Relaxed structures from a DFT study of gaseous Sc(OMe)3; name: trimethoxoscandium

They can include metastable forms and fragments. An ion may have rearranged or come apart. Learned potentials proposed many of the starting structures.

The neutral form of Sc(OMe)3 (3 C, 9 H, 3 O and 1 Sc atoms, singlet), relaxed in ωB97X-D3(BJ):
16
pbc="F F F"
Sc 0 -0.001 0.004
C -1.954 -1.869 -1.835
O -1.117 -1.083 -1.046
H -2.448 -1.266 -2.619
H -1.385 -2.673 -2.337
H -2.744 -2.348 -1.226
C 1.35 2.686 -1.278
O 0.772 1.539 -0.737
H 0.622 3.25 -1.889
H 2.206 2.429 -1.93
H 1.722 3.36 -0.484
C 0.603 -0.816 3.112
O 0.345 -0.458 1.791
H 0.407 -1.891 3.283
H -0.035 -0.243 3.81
H 1.657 -0.616 3.382

The cation of Sc(OMe)3 (3 C, 9 H, 3 O and 1 Sc atoms, charge +1, doublet), relaxed in ωB97X-D3(BJ):
16
pbc="F F F"
Sc -0.427 0.369 0.141
C -2.056 -1.688 -1.716
O -1.396 -0.867 -0.768
H -1.976 -1.247 -2.722
H -1.597 -2.688 -1.724
H -3.119 -1.783 -1.447
C 1.31 2.556 -1.451
O 0.602 1.658 -0.616
H 1.156 3.588 -1.101
H 0.955 2.47 -2.49
H 2.386 2.324 -1.419
C 0.899 -0.933 3.089
O 0.243 -0.306 2.076
H 0.242 -1.812 3.341
H 0.891 -0.322 4.011
H 1.888 -1.321 2.796

The anion of Sc(OMe)3 (3 C, 9 H, 3 O and 1 Sc atoms, charge -1, doublet), relaxed in ωB97X-D3(BJ):
16
pbc="F F F"
Sc 0.768 -0.483 -0.04
C -1.456 -2.102 -1.843
O -0.462 -1.482 -1.127
H -1.1 -3.042 -2.32
H -2.326 -2.378 -1.206
H -1.85 -1.459 -2.662
C 1.408 2.503 -1.267
O 1.221 1.239 -0.761
H 2.464 2.678 -1.566
H 1.151 3.294 -0.528
H 0.785 2.693 -2.169
C -0.128 -0.289 3.119
O 0.298 -0.441 1.822
H -0.131 0.776 3.441
H 0.521 -0.837 3.836
H -1.163 -0.671 3.27
